Relaxed structures: P4/mbm V3B2(110) on P6/mmm LaZn5(10-10)

4 cells of V3B2(110) on 4 of LaZn5(10-10), with [1-11] along [0001]; the film is strained by −2.5% and −4.0% in the plane and +1.8% along its normal. The learned potential PET-MAD placed the film on the substrate, for up to three pairs of terminations. DFT then relaxed up to 6 Å on each side of the interface, with the rest of the substrate held and the rest of the film rigid, and the same atoms of each slab alone.

The strained slab of P4/mbm V3B2(110) alone (48 B and 72 V atoms), relaxed in r2SCAN+rVV10:
120
Lattice="-8.3659 0 0 -4.1829 -10.8196 0 0 0 25.6" pbc="T T F"
B -4.491 -10.171 7.063
B -3.446 -7.465 7.063
B -2.4 -4.761 7.063
B -1.354 -2.056 7.063
V -11.027 -9.307 7.785
V -5.277 -8.329 7.786
V -9.981 -6.602 7.785
V -4.231 -5.624 7.786
V -8.935 -3.897 7.786
V -3.185 -2.919 7.786
V -7.889 -1.192 7.786
V -2.139 -0.214 7.786
B -7.33 -9.121 7.926
B -8.973 -8.514 7.926
B -6.285 -6.417 7.926
B -7.927 -5.81 7.926
B -5.239 -3.712 7.926
B -6.881 -3.105 7.926
B -4.193 -1.007 7.926
B -5.836 -0.4 7.926
B -4.492 -10.171 8.782
B -3.446 -7.465 8.782
B -2.4 -4.761 8.782
B -1.354 -2.056 8.782
V -8.675 -10.17 9.234
V -7.629 -7.465 9.235
V -6.583 -4.761 9.234
V -5.537 -2.056 9.235
V -6.309 -9.498 9.897
V -9.994 -8.138 9.897
V -5.263 -6.793 9.897
V -8.948 -5.433 9.897
V -4.218 -4.088 9.897
V -7.903 -2.728 9.897
V -3.172 -1.383 9.897
V -6.857 -0.023 9.897
V -3.969 -8.818 10.451
V -2.923 -6.113 10.451
V -1.877 -3.408 10.451
V -0.831 -0.703 10.451
B -8.152 -8.818 11.021
B -7.106 -6.113 11.021
B -6.06 -3.408 11.021
B -5.014 -0.703 11.021
V -7.373 -10.654 11.929
B -12.04 -10.473 11.94
B -5.31 -9.868 11.939
V -9.976 -9.687 11.93
V -6.327 -7.949 11.929
B -10.994 -7.768 11.94
B -4.264 -7.163 11.939
V -8.93 -6.982 11.93
V -5.281 -5.244 11.929
B -9.948 -5.063 11.94
B -3.218 -4.458 11.939
V -7.885 -4.277 11.93
V -4.236 -2.539 11.929
B -8.902 -2.358 11.94
B -2.172 -1.753 11.939
V -6.839 -1.572 11.93
B -8.151 -8.818 12.846
B -7.105 -6.113 12.846
B -6.059 -3.408 12.846
B -5.013 -0.703 12.846
V -3.97 -8.818 13.406
V -2.924 -6.113 13.406
V -1.878 -3.408 13.406
V -0.833 -0.703 13.406
V -6.322 -9.495 13.983
V -9.981 -8.143 13.983
V -5.276 -6.79 13.983
V -8.935 -5.438 13.983
V -4.231 -4.085 13.983
V -7.889 -2.733 13.983
V -3.185 -1.38 13.983
V -6.843 -0.028 13.983
V -8.674 -10.171 14.546
V -7.628 -7.466 14.546
V -6.582 -4.761 14.546
V -5.537 -2.056 14.546
B -4.491 -10.17 15.12
B -3.446 -7.465 15.12
B -2.4 -4.761 15.12
B -1.354 -2.056 15.12
V -11.026 -9.305 16.02
B -7.333 -9.121 16.039
B -8.97 -8.515 16.038
V -5.277 -8.332 16.021
V -9.98 -6.6 16.02
B -6.287 -6.416 16.039
B -7.925 -5.81 16.038
V -4.231 -5.627 16.021
V -8.934 -3.896 16.02
B -5.241 -3.711 16.039
B -6.879 -3.105 16.038
V -3.186 -2.922 16.021
V -7.888 -1.191 16.02
B -4.196 -1.006 16.039
B -5.833 -0.401 16.038
V -2.14 -0.217 16.021
B -4.49 -10.172 16.922
B -3.444 -7.467 16.922
B -2.399 -4.762 16.922
B -1.353 -2.057 16.922
V -8.676 -10.171 17.42
V -7.63 -7.466 17.42
V -6.584 -4.761 17.42
V -5.539 -2.056 17.42
V -6.344 -9.489 18.148
V -9.957 -8.151 18.148
V -5.298 -6.784 18.148
V -8.912 -5.447 18.148
V -4.252 -4.079 18.148
V -7.866 -2.742 18.148
V -3.206 -1.375 18.148
V -6.82 -0.037 18.148
V -3.969 -8.819 18.508
V -2.924 -6.114 18.508
V -1.878 -3.409 18.508
V -0.832 -0.705 18.508
